Relaxed structures from a DFT study of the reaction Hf(NO3)4 → HfN3O10* + O* + NO* (in which further bonds part too) on bare W(110)

They can include metastable forms and reference structures, such as a clean host or a free molecule. Learned potentials proposed many of the starting structures, and made any amorphous part.

A slab (HfN4O12W64), relaxed in r2SCAN+rVV10 with the first 32 atoms held:
81
Lattice="10.9511 0 0 -3.6504 10.3248 0 0 0 27.5" pbc="T T F"
W 0.913 1.291 6
W 3.65 1.291 6
W 6.388 1.291 6
W 9.126 1.291 6
W 0 3.872 6
W 2.738 3.872 6
W 5.476 3.872 6
W 8.213 3.872 6
W -0.913 6.453 6
W 1.825 6.453 6
W 4.563 6.453 6
W 7.301 6.453 6
W -1.825 9.034 6
W 0.913 9.034 6
W 3.65 9.034 6
W 6.388 9.034 6
W 0 0 8.235
W 2.738 0 8.235
W 5.476 0 8.235
W 8.213 0 8.235
W -0.913 2.581 8.235
W 1.825 2.581 8.235
W 4.563 2.581 8.235
W 7.301 2.581 8.235
W -1.825 5.162 8.235
W 0.913 5.162 8.235
W 3.65 5.162 8.235
W 6.388 5.162 8.235
W -2.738 7.744 8.235
W 0 7.744 8.235
W 2.738 7.744 8.235
W 5.476 7.744 8.235
W 1.841 6.474 10.442
W 0.897 1.286 10.495
W 3.651 1.312 10.505
W 6.402 1.298 10.48
W 9.121 1.282 10.461
W -0.026 3.849 10.474
W 2.747 3.88 10.496
W 5.472 3.897 10.471
W 8.21 3.855 10.466
W -0.932 6.432 10.454
W 7.305 6.447 10.488
W 4.559 6.463 10.507
W -1.854 9.029 10.463
W 3.668 9.043 10.501
W 6.378 9.04 10.461
W 0.921 9.063 10.466
W 7.313 2.546 12.602
W 6.424 5.105 12.632
W 0.933 5.21 12.571
W -0.052 7.811 12.584
W -0.018 0.051 12.681
W 2.711 0.054 12.74
W 4.58 2.528 12.729
W 9.987 2.688 12.723
W 9.087 5.262 12.732
W 2.682 7.703 12.748
W 5.53 7.69 12.715
W -2.763 7.849 12.658
W 1.815 10.254 12.743
W 4.544 10.255 12.697
W 1.802 2.621 12.767
W 3.641 5.122 12.794
O 0.41 1.658 13.876
O 3.212 3.446 13.928
O 5.158 6.018 13.889
O 4.201 8.61 13.901
N 4.242 0.956 13.955
N -0.434 4.391 13.953
O -1.444 6.973 14.039
N 1.288 8.563 14.006
O 2.238 5.99 14.099
O 3.107 0.501 14.634
Hf 0.382 6.514 15.169
O -0.226 4.521 15.318
O 1.203 8.436 15.369
O -0.793 6.921 16.946
O 1.23 6.194 17.152
N 0.155 6.576 17.767
O 0.045 6.608 18.944

A slab (HfN4O12W64), relaxed in r2SCAN+rVV10 with the first 32 atoms held:
81
Lattice="10.9511 0 0 -3.6504 10.3248 0 0 0 27.5" pbc="T T F"
W 0.913 1.291 6
W 3.65 1.291 6
W 6.388 1.291 6
W 9.126 1.291 6
W 0 3.872 6
W 2.738 3.872 6
W 5.476 3.872 6
W 8.213 3.872 6
W -0.913 6.453 6
W 1.825 6.453 6
W 4.563 6.453 6
W 7.301 6.453 6
W -1.825 9.034 6
W 0.913 9.034 6
W 3.65 9.034 6
W 6.388 9.034 6
W 0 0 8.235
W 2.738 0 8.235
W 5.476 0 8.235
W 8.213 0 8.235
W -0.913 2.581 8.235
W 1.825 2.581 8.235
W 4.563 2.581 8.235
W 7.301 2.581 8.235
W -1.825 5.162 8.235
W 0.913 5.162 8.235
W 3.65 5.162 8.235
W 6.388 5.162 8.235
W -2.738 7.744 8.235
W 0 7.744 8.235
W 2.738 7.744 8.235
W 5.476 7.744 8.235
W 6.387 1.305 10.439
W 0.93 9.05 10.44
W 0.93 1.268 10.483
W 3.652 1.303 10.458
W 9.141 1.287 10.498
W -0.013 3.874 10.501
W 2.715 3.869 10.459
W 5.455 3.855 10.461
W 8.206 3.874 10.504
W 1.818 6.448 10.482
W 4.536 6.436 10.468
W 7.301 6.433 10.504
W -0.924 6.458 10.504
W -1.832 9.036 10.496
W 3.659 9.041 10.471
W 6.414 9.042 10.502
W 5.525 0.032 12.575
W 8.144 0.038 12.617
W 1.811 2.609 12.629
W 4.593 2.625 12.58
W 0.969 5.11 12.625
W 0.051 7.746 12.629
W 5.411 7.773 12.598
W 2.789 0.046 12.69
W -0.833 2.517 12.664
W 7.322 2.615 12.687
W 3.646 5.187 12.692
W 6.332 5.193 12.685
W 8.228 7.684 12.761
W 2.638 7.803 12.766
W 7.285 10.269 12.81
W 9.124 5.135 12.888
O 8.765 3.409 13.898
O 4.985 6.155 13.878
O -1.033 6.811 13.924
N 7.606 5.952 14.032
O 5.622 9.391 13.987
O -2.953 8.967 14.354
O -0.708 10.323 14.673
O 2.914 7.811 14.771
O 7.411 6.289 15.355
Hf 6.576 8.145 15.504
N -0.78 10.202 15.83
N 3.331 7.926 15.956
O 4.614 7.836 16.068
O 6.665 9.937 16.772
O 7.523 8.087 17.46
N 7.301 9.339 17.729
O -3.306 9.869 18.729

A slab (HfN4O12W64), relaxed in r2SCAN+rVV10 with the first 32 atoms held:
81
Lattice="10.9511 0 0 -3.6504 10.3248 0 0 0 27.5" pbc="T T F"
W 0.913 1.291 6
W 3.65 1.291 6
W 6.388 1.291 6
W 9.126 1.291 6
W 0 3.872 6
W 2.738 3.872 6
W 5.476 3.872 6
W 8.213 3.872 6
W -0.913 6.453 6
W 1.825 6.453 6
W 4.563 6.453 6
W 7.301 6.453 6
W -1.825 9.034 6
W 0.913 9.034 6
W 3.65 9.034 6
W 6.388 9.034 6
W 0 0 8.235
W 2.738 0 8.235
W 5.476 0 8.235
W 8.213 0 8.235
W -0.913 2.581 8.235
W 1.825 2.581 8.235
W 4.563 2.581 8.235
W 7.301 2.581 8.235
W -1.825 5.162 8.235
W 0.913 5.162 8.235
W 3.65 5.162 8.235
W 6.388 5.162 8.235
W -2.738 7.744 8.235
W 0 7.744 8.235
W 2.738 7.744 8.235
W 5.476 7.744 8.235
W 6.381 1.276 10.432
W 0.904 1.277 10.462
W 3.63 1.273 10.456
W 9.121 1.284 10.479
W -0.006 3.868 10.483
W 2.741 3.872 10.481
W 5.47 3.879 10.48
W 8.218 3.875 10.51
W 4.561 6.446 10.54
W -0.921 6.453 10.466
W 1.841 6.451 10.482
W 7.3 6.463 10.481
W -1.844 9.028 10.473
W 3.654 9.037 10.494
W 6.385 9.033 10.476
W 0.882 9.056 10.458
W 0.002 0.006 12.624
W 8.208 0.036 12.61
W 1.837 2.632 12.645
W 4.61 2.614 12.564
W 0.903 5.23 12.577
W -2.729 7.733 12.602
W -0.04 7.739 12.613
W 2.593 7.846 12.621
W 2.728 0.024 12.678
W 5.491 0.02 12.67
W -0.792 2.558 12.657
W 7.371 2.578 12.726
W 6.426 5.228 12.672
W -1.819 5.16 12.759
W 5.473 7.698 12.794
W 3.554 5.224 13.117
O 3.222 3.314 13.875
O 5.955 3.478 13.868
O 3.874 7.107 13.883
O 4.121 0.426 14.333
O -1.301 3.749 14.343
N 8.284 3.487 14.378
O 6.213 6.315 14.419
O 4.324 5.04 15.031
N 3.976 1.133 15.456
N 5.412 5.873 15.53
O 7.779 3.785 15.579
O 5.054 1.758 15.745
Hf 5.748 3.771 15.951
O 4.452 4.038 17.712
O 6.55 3.623 17.968
N 5.409 3.847 18.558
O 5.274 3.874 19.733

A slab (HfN4O12W64), relaxed in r2SCAN+rVV10 with the first 32 atoms held:
81
Lattice="10.9511 0 0 -3.6504 10.3248 0 0 0 27.5" pbc="T T F"
W 0.913 1.291 6
W 3.65 1.291 6
W 6.388 1.291 6
W 9.126 1.291 6
W 0 3.872 6
W 2.738 3.872 6
W 5.476 3.872 6
W 8.213 3.872 6
W -0.913 6.453 6
W 1.825 6.453 6
W 4.563 6.453 6
W 7.301 6.453 6
W -1.825 9.034 6
W 0.913 9.034 6
W 3.65 9.034 6
W 6.388 9.034 6
W 0 0 8.235
W 2.738 0 8.235
W 5.476 0 8.235
W 8.213 0 8.235
W -0.913 2.581 8.235
W 1.825 2.581 8.235
W 4.563 2.581 8.235
W 7.301 2.581 8.235
W -1.825 5.162 8.235
W 0.913 5.162 8.235
W 3.65 5.162 8.235
W 6.388 5.162 8.235
W -2.738 7.744 8.235
W 0 7.744 8.235
W 2.738 7.744 8.235
W 5.476 7.744 8.235
W 2.717 3.854 10.443
W 0.925 1.285 10.515
W 3.638 1.295 10.492
W 6.389 1.292 10.468
W 9.12 1.283 10.47
W -0.009 3.843 10.471
W 5.471 3.869 10.462
W 8.214 3.867 10.483
W -0.913 6.456 10.484
W 1.84 6.474 10.46
W 4.56 6.465 10.486
W 7.297 6.456 10.478
W -1.825 9.029 10.456
W 0.905 9.041 10.489
W 3.657 9.034 10.498
W 6.39 9.04 10.478
W 5.519 0.024 12.622
W 10.943 -0.001 12.627
W 8.229 0.059 12.625
W 4.593 2.609 12.596
W 7.335 2.592 12.636
W 0.907 5.152 12.557
W 3.688 5.157 12.635
W 6.392 5.151 12.625
W 8.207 7.749 12.609
W -0.888 2.602 12.689
W 9.018 5.206 12.719
W -0.037 7.745 12.663
W 5.474 7.73 12.707
W 2.788 7.831 12.731
W -0.89 10.308 12.746
W 1.864 2.591 12.801
O 0.484 3.63 14.038
O 0.777 6.595 14.142
N 3.528 6.068 14.426
O 3.965 7.444 14.425
O 2.823 0.22 14.795
O 2.467 2.317 14.816
O -1.391 5.224 14.881
N 2.755 1.27 15.498
Hf 0.873 5.131 15.507
O 2.88 5.765 15.522
N 9.162 4.342 15.807
O 8.034 3.984 15.904
O -0.822 3.972 16.533
O 0.193 6.555 16.986
O 1.475 4.938 17.612
N 0.815 5.984 17.981
O 0.777 6.39 19.091

A slab (HfN4O12W64), relaxed in r2SCAN+rVV10 with the first 32 atoms held:
81
Lattice="10.9511 0 0 -3.6504 10.3248 0 0 0 27.5" pbc="T T F"
W 0.913 1.291 6
W 3.65 1.291 6
W 6.388 1.291 6
W 9.126 1.291 6
W 0 3.872 6
W 2.738 3.872 6
W 5.476 3.872 6
W 8.213 3.872 6
W -0.913 6.453 6
W 1.825 6.453 6
W 4.563 6.453 6
W 7.301 6.453 6
W -1.825 9.034 6
W 0.913 9.034 6
W 3.65 9.034 6
W 6.388 9.034 6
W 0 0 8.235
W 2.738 0 8.235
W 5.476 0 8.235
W 8.213 0 8.235
W -0.913 2.581 8.235
W 1.825 2.581 8.235
W 4.563 2.581 8.235
W 7.301 2.581 8.235
W -1.825 5.162 8.235
W 0.913 5.162 8.235
W 3.65 5.162 8.235
W 6.388 5.162 8.235
W -2.738 7.744 8.235
W 0 7.744 8.235
W 2.738 7.744 8.235
W 5.476 7.744 8.235
W 3.643 1.317 10.426
W 7.309 6.447 10.435
W 1.836 6.474 10.444
W 0.904 1.3 10.489
W 6.381 1.288 10.483
W 9.154 1.271 10.485
W 0.032 3.856 10.496
W 2.737 3.884 10.484
W 5.488 3.865 10.501
W 8.227 3.866 10.488
W 4.586 6.43 10.487
W -0.906 6.451 10.477
W -1.848 9.043 10.499
W 0.902 9.04 10.463
W 3.64 9.03 10.461
W 6.394 9.007 10.458
W 2.727 0.031 12.617
W 9.074 5.151 12.62
W 5.494 7.696 12.584
W 2.706 7.76 12.615
W 4.612 10.229 12.573
W 5.494 0.008 12.673
W 7.36 2.486 12.661
W 4.533 2.633 12.702
W 0.902 5.196 12.66
W 3.577 5.232 12.651
W 0.036 7.699 12.652
W 8.228 7.677 12.669
W 9.97 2.519 12.825
W 6.399 5.134 12.797
W 7.242 10.265 12.843
W 1.904 2.505 12.873
O 5.944 1.638 13.832
O -0.476 4.34 13.82
N 4.773 4.213 13.942
O -1.24 8.056 14.328
N -1.169 9.478 14.405
O 5.911 4.683 14.649
O 1.753 2.584 14.747
O 7.133 10.117 14.69
O 9.91 2.168 14.986
O -1.382 9.923 15.593
Hf 0.814 1.149 15.769
N 9.754 3.153 15.908
O -0.339 3.025 16.757
O 10.69 0.398 17.558
O 1.717 1.232 17.749
N 0.699 0.709 18.366
O 0.662 0.539 19.538

A slab (HfN4O12W64), relaxed in r2SCAN+rVV10 with the first 32 atoms held:
81
Lattice="10.9511 0 0 -3.6504 10.3248 0 0 0 27.5" pbc="T T F"
W 0.913 1.291 6
W 3.65 1.291 6
W 6.388 1.291 6
W 9.126 1.291 6
W 0 3.872 6
W 2.738 3.872 6
W 5.476 3.872 6
W 8.213 3.872 6
W -0.913 6.453 6
W 1.825 6.453 6
W 4.563 6.453 6
W 7.301 6.453 6
W -1.825 9.034 6
W 0.913 9.034 6
W 3.65 9.034 6
W 6.388 9.034 6
W 0 0 8.235
W 2.738 0 8.235
W 5.476 0 8.235
W 8.213 0 8.235
W -0.913 2.581 8.235
W 1.825 2.581 8.235
W 4.563 2.581 8.235
W 7.301 2.581 8.235
W -1.825 5.162 8.235
W 0.913 5.162 8.235
W 3.65 5.162 8.235
W 6.388 5.162 8.235
W -2.738 7.744 8.235
W 0 7.744 8.235
W 2.738 7.744 8.235
W 5.476 7.744 8.235
W 0.893 1.296 10.475
W 3.644 1.297 10.49
W 6.386 1.289 10.472
W 9.105 1.302 10.485
W -0.012 3.873 10.473
W 2.727 3.86 10.479
W 5.455 3.863 10.478
W 8.218 3.861 10.46
W 1.85 6.437 10.465
W -0.92 6.454 10.478
W 4.574 6.462 10.486
W 7.313 6.467 10.491
W 0.922 9.032 10.459
W 3.668 9.032 10.481
W 6.392 9.044 10.485
W -1.823 9.051 10.47
W 6.417 5.131 12.543
W 8.21 0.003 12.646
W 10.933 0.007 12.632
W 4.555 2.516 12.65
W 10.022 2.617 12.633
W 0.905 5.177 12.608
W 0.058 7.752 12.599
W 2.739 7.767 12.611
W -0.924 10.286 12.597
W 1.82 10.315 12.623
W 1.757 2.585 12.678
W 7.29 2.588 12.738
W -1.805 5.182 12.694
W -2.697 7.819 12.686
W 5.486 7.773 12.722
W 3.568 5.185 12.885
O 5.872 6.309 14.085
O 3.147 2.44 14.279
O -2.259 6.539 14.314
O 3.636 5.198 14.745
O 6.736 3.237 14.78
N 8.023 6.717 15.51
N 3.154 2.653 15.611
Hf 5.404 4.94 15.654
O 7.553 5.647 15.921
O 7.885 1.804 16.033
N 7.155 2.741 15.977
O 4.279 3.001 15.997
O 5.08 6.949 16.526
O 6.669 3.397 16.922
O 4.702 5.188 17.682
N 4.672 6.49 17.656
O 4.308 7.155 18.565

A slab (HfN4O12W64), relaxed in r2SCAN+rVV10 with the first 32 atoms held:
81
Lattice="10.9511 0 0 -3.6504 10.3248 0 0 0 27.5" pbc="T T F"
W 0.913 1.291 6
W 3.65 1.291 6
W 6.388 1.291 6
W 9.126 1.291 6
W 0 3.872 6
W 2.738 3.872 6
W 5.476 3.872 6
W 8.213 3.872 6
W -0.913 6.453 6
W 1.825 6.453 6
W 4.563 6.453 6
W 7.301 6.453 6
W -1.825 9.034 6
W 0.913 9.034 6
W 3.65 9.034 6
W 6.388 9.034 6
W 0 0 8.235
W 2.738 0 8.235
W 5.476 0 8.235
W 8.213 0 8.235
W -0.913 2.581 8.235
W 1.825 2.581 8.235
W 4.563 2.581 8.235
W 7.301 2.581 8.235
W -1.825 5.162 8.235
W 0.913 5.162 8.235
W 3.65 5.162 8.235
W 6.388 5.162 8.235
W -2.738 7.744 8.235
W 0 7.744 8.235
W 2.738 7.744 8.235
W 5.476 7.744 8.235
W 3.655 1.3 10.441
W 7.315 6.427 10.436
W 3.65 9.045 10.432
W 0.906 1.304 10.494
W 6.397 1.273 10.485
W 9.123 1.291 10.52
W 8.209 3.843 10.495
W -0.044 3.883 10.499
W 2.716 3.871 10.472
W 5.458 3.87 10.461
W -0.908 6.457 10.498
W 1.832 6.478 10.49
W 4.541 6.462 10.474
W -1.802 9.027 10.463
W 0.93 9.048 10.475
W 6.383 9.041 10.48
W 5.467 0.004 12.614
W 1.834 2.57 12.636
W 4.527 2.593 12.624
W 0.885 5.153 12.61
W 6.342 5.185 12.589
W -2.73 7.749 12.639
W 5.499 7.735 12.569
W 2.778 0.026 12.671
W 7.189 2.635 12.679
W 3.646 5.123 12.704
W 0.075 7.738 12.711
W 2.792 7.814 12.731
W -3.58 10.288 12.653
W 4.565 10.302 12.781
W 9.962 2.504 12.854
W 8.99 5.216 12.855
O -2.178 9.276 13.844
N 9.804 0.805 13.969
O 0.616 3.509 14.017
O 0.373 6.47 14.173
O 8.437 2.847 14.374
N 2.857 5.785 14.495
O 2.96 7.143 14.638
O 8.752 0.227 14.686
O -1.783 5.322 14.699
Hf 0.036 4.927 15.52
O 2.192 5.242 15.478
N 8.516 2.88 15.701
O 9.65 3.191 16.098
O -0.284 6.392 17.098
O 0.599 4.492 17.595
N 0.238 5.654 18.033
O 0.363 6.006 19.156
